Relaxed structures: I4/mcm TiSb2(101) on Fm-3m Ca(111)

3 cells of TiSb2(101) on 7 of Ca(111), with [010] along [1-21]; the film is strained by +3.7% and +1.9% in the plane and −2.1% along its normal. The learned potential PET-MAD placed the film on the substrate, for up to three pairs of terminations. DFT then relaxed up to 6 Å on each side of the interface, with the rest of the substrate held and the rest of the film rigid, and the same atoms of each slab alone.

The interface (28 Ca, 36 Sb and 18 Ti atoms), relaxed in r2SCAN+rVV10:
82
Lattice="0 6.8034 0 -13.7479 -3.4017 0 0 0 38.4" pbc="T T F"
Ca -11.785 0.012 7.684
Ca -7.857 0.012 7.684
Ca -3.929 0.012 7.684
Ca -0.001 0.012 7.684
Ca -9.821 3.413 7.684
Ca -5.893 3.413 7.684
Ca -1.965 3.413 7.684
Ca -11.782 -2.265 10.826
Ca -13.746 1.136 10.826
Ca -9.818 1.136 10.826
Ca -5.89 1.136 10.826
Ca -1.962 1.136 10.826
Ca -7.854 4.538 10.826
Ca -3.926 4.538 10.826
Ca -4.01 2.108 13.841
Ca -9.808 -1.272 13.928
Ca -5.911 -1.203 13.877
Ca -11.715 2.213 13.875
Ca -1.908 5.708 13.957
Ca -0.149 2.384 14.306
Ca -7.898 2.148 14.598
Ca -3.905 4.325 16.627
Ca -11.139 -0.081 17.048
Ca -13.207 3.146 17.061
Ca -3.448 0.876 17.339
Sb -6.297 2.523 17.29
Ca -6.979 -0.582 17.687
Ca -0.984 3.419 18.403
Ca -9.309 3.036 18.583
Sb -12.473 -1.815 19.319
Sb -3.612 5.326 19.404
Sb -11.908 1.579 19.939
Ti -5.361 3.026 19.92
Ti -10.128 -0.701 20.144
Ti -0.976 6.348 20.087
Sb -2.772 1.756 20.372
Sb -7.395 4.96 20.39
Sb -5.723 0.532 21.412
Sb -1.122 3.883 21.613
Sb -10.3 3.737 21.651
Ti -12.069 -0.622 22.037
Ti -2.93 -0.544 22.097
Ti -7.444 2.831 22.163
Sb -9.186 0.532 22.405
Sb -0.058 0.459 22.51
Sb -4.683 3.895 22.519
Sb -7.721 -1.584 23.828
Sb -12.253 1.783 23.812
Sb -3.109 1.815 23.821
Ti -4.891 -0.553 24.171
Ti -9.463 2.82 24.216
Ti -0.288 2.808 24.195
Sb -11.216 -1.583 24.626
Sb -6.633 1.819 24.626
Sb -2.05 5.22 24.626
Sb -9.633 0.487 25.939
Sb -0.468 0.487 25.939
Sb -5.05 3.888 25.939
Ti -6.806 -0.534 26.384
Ti -11.388 2.868 26.384
Ti -2.223 2.868 26.384
Sb -13.166 0.491 26.761
Sb -4 0.491 26.761
Sb -8.583 3.893 26.761
Sb -11.619 -1.592 28.049
Sb -7.036 1.81 28.049
Sb -2.454 5.212 28.049
Ti -8.847 -0.544 28.427
Ti -13.43 2.857 28.427
Ti -4.264 2.857 28.427
Sb -6.087 -1.46 29.128
Sb -10.67 1.942 29.128
Sb -1.504 1.942 29.128
Sb -13.419 0.648 30.369
Sb -4.254 0.648 30.369
Sb -8.836 4.05 30.369
Ti -10.645 -0.55 30.482
Ti -6.063 2.852 30.482
Ti -1.48 6.253 30.482
Sb -12.621 -2.763 30.88
Sb -8.038 0.638 30.88
Sb -3.455 4.04 30.88

The strained slab of I4/mcm TiSb2(101) alone (36 Sb and 18 Ti atoms), relaxed in r2SCAN+rVV10:
54
Lattice="0 6.8034 0 -13.7479 -3.4017 0 0 0 25.6" pbc="T T F"
Sb -12.588 -1.672 7.172
Sb -8.003 1.729 7.171
Sb -3.422 5.13 7.172
Ti -10.017 -0.527 7.583
Ti -5.434 2.874 7.582
Ti -0.852 6.275 7.583
Sb -7.215 -1.751 7.729
Sb -11.797 1.651 7.729
Sb -2.632 1.651 7.729
Sb -5.41 0.354 8.905
Sb -9.993 3.756 8.905
Sb -0.827 3.755 8.904
Ti -11.804 -0.56 9.661
Ti -2.639 -0.56 9.661
Ti -7.221 2.842 9.661
Sb -13.602 -2.909 10.011
Sb -9.019 0.493 10.011
Sb -4.437 3.894 10.011
Sb -7.471 -1.61 11.327
Sb -12.054 1.792 11.327
Sb -2.889 1.791 11.327
Ti -4.675 -0.567 11.698
Ti -9.257 2.835 11.698
Ti -0.092 2.835 11.698
Sb -11.002 -1.586 12.135
Sb -6.419 1.816 12.135
Sb -1.837 5.218 12.135
Sb -9.419 0.484 13.448
Sb -0.254 0.484 13.448
Sb -4.837 3.886 13.448
Ti -6.592 -0.536 13.892
Ti -11.175 2.866 13.892
Ti -2.01 2.866 13.892
Sb -12.952 0.489 14.27
Sb -3.787 0.489 14.27
Sb -8.369 3.89 14.27
Sb -11.405 -1.594 15.558
Sb -6.823 1.808 15.558
Sb -2.24 5.209 15.558
Ti -8.633 -0.547 15.935
Ti -13.216 2.855 15.935
Ti -4.051 2.855 15.935
Sb -10.456 1.94 16.637
Sb -1.291 1.94 16.637
Sb -5.873 5.341 16.637
Sb -13.206 0.645 17.878
Sb -4.04 0.645 17.878
Sb -8.623 4.047 17.878
Ti -10.432 -0.553 17.991
Ti -5.849 2.849 17.991
Ti -1.266 6.251 17.991
Sb -12.407 -2.766 18.389
Sb -7.824 0.636 18.389
Sb -3.242 4.038 18.389
